Relaxed structures: Fm-3m Li2Se(110) on P3221 SiO2(01-11)

4 cells of Li2Se(110) on 3 of SiO2(01-11), with [1-12] along [1-213]; the film is strained by +0.3% and −0.5% in the plane and +0.2% along its normal. The learned potential PET-MAD placed the film on the substrate, for up to three pairs of terminations. DFT then relaxed up to 6 Å on each side of the interface, with the rest of the substrate held and the rest of the film rigid, and the same atoms of each slab alone.

The strained slab of Fm-3m Li2Se(110) alone (72 Li and 36 Se atoms), relaxed in r2SCAN+rVV10:
108
Lattice="-2.437 6.8404 0 -12.185 -6.8404 0 0 0 30.24" pbc="T T F"
Se -13.085 -2.715 6.74
Se -5.777 -2.714 6.738
Se -10.648 0.707 6.739
Se -3.34 0.706 6.739
Li -8.075 -3.656 6.849
Li -10.781 -1.773 6.842
Li -3.472 -1.773 6.832
Li -12.946 -0.237 6.849
Li -5.639 -0.236 6.848
Li -8.345 1.649 6.842
Li -1.032 1.647 6.833
Li -3.196 3.182 6.87
Se -11.869 -6.135 8.781
Li -11.884 -3.556 8.82
Se -9.432 -2.715 8.784
Li -6.981 -1.873 8.82
Li -9.446 -0.136 8.818
Li -2.137 -0.135 8.818
Se -6.996 0.705 8.783
Li -11.854 1.548 8.818
Li -4.546 1.547 8.822
Li -7.01 3.286 8.818
Se -4.559 4.126 8.781
Li -2.105 4.971 8.82
Li -8.209 -3.57 10.919
Se -13.089 -2.716 10.933
Se -5.778 -2.715 10.933
Li -10.655 -1.862 10.917
Li -3.345 -1.862 10.916
Li -13.082 -0.15 10.92
Li -5.773 -0.148 10.92
Se -10.652 0.705 10.934
Se -3.341 0.705 10.934
Li -8.22 1.559 10.918
Li -0.908 1.558 10.916
Li -3.337 3.272 10.919
Se -11.87 -6.135 13.01
Li -9.433 -5.28 13.01
Li -11.87 -3.57 13.01
Se -9.433 -2.715 13.01
Li -6.996 -1.86 13.01
Li -9.433 -0.15 13.01
Li -2.122 -0.15 13.01
Se -6.996 0.705 13.01
Li -4.559 1.56 13.01
Li -6.996 3.27 13.01
Se -4.559 4.125 13.01
Li -2.122 4.98 13.01
Li -8.215 -3.57 15.118
Se -13.089 -2.715 15.118
Se -5.778 -2.715 15.118
Li -10.652 -1.86 15.118
Li -3.341 -1.86 15.118
Li -5.778 -0.15 15.118
Li -13.089 -0.15 15.118
Se -10.652 0.705 15.118
Se -3.341 0.705 15.118
Li -8.215 1.56 15.118
Li -0.904 1.56 15.118
Li -3.341 3.27 15.118
Se -11.87 -6.135 17.227
Li -9.433 -5.28 17.227
Li -11.87 -3.57 17.227
Se -9.433 -2.715 17.227
Li -6.996 -1.86 17.227
Li -9.433 -0.15 17.227
Li -2.122 -0.15 17.227
Se -6.996 0.705 17.227
Li -4.559 1.56 17.227
Li -6.996 3.27 17.227
Se -4.559 4.125 17.227
Li -2.122 4.98 17.227
Li -8.209 -3.569 19.321
Se -13.089 -2.716 19.305
Se -5.778 -2.716 19.305
Li -10.655 -1.862 19.323
Li -3.344 -1.862 19.323
Li -13.083 -0.148 19.321
Li -5.772 -0.149 19.321
Se -10.652 0.705 19.305
Se -3.341 0.705 19.305
Li -8.217 1.558 19.323
Li -0.906 1.558 19.323
Li -3.335 3.272 19.321
Li -11.892 -3.554 21.416
Li -6.982 -1.874 21.419
Li -9.455 -0.134 21.416
Li -2.144 -0.134 21.416
Li -11.856 1.546 21.419
Li -4.545 1.546 21.419
Li -7.018 3.286 21.416
Li -2.108 4.966 21.419
Se -11.87 -6.135 21.459
Se -9.433 -2.715 21.459
Se -6.996 0.705 21.459
Se -4.559 4.125 21.459
Li -8.074 -3.661 23.399
Li -10.787 -1.772 23.407
Li -3.476 -1.772 23.407
Li -12.948 -0.241 23.399
Li -5.637 -0.241 23.399
Li -8.35 1.648 23.407
Li -1.039 1.648 23.407
Li -3.2 3.18 23.399
Se -13.089 -2.716 23.502
Se -5.778 -2.716 23.502
Se -10.652 0.704 23.502
Se -3.341 0.704 23.502
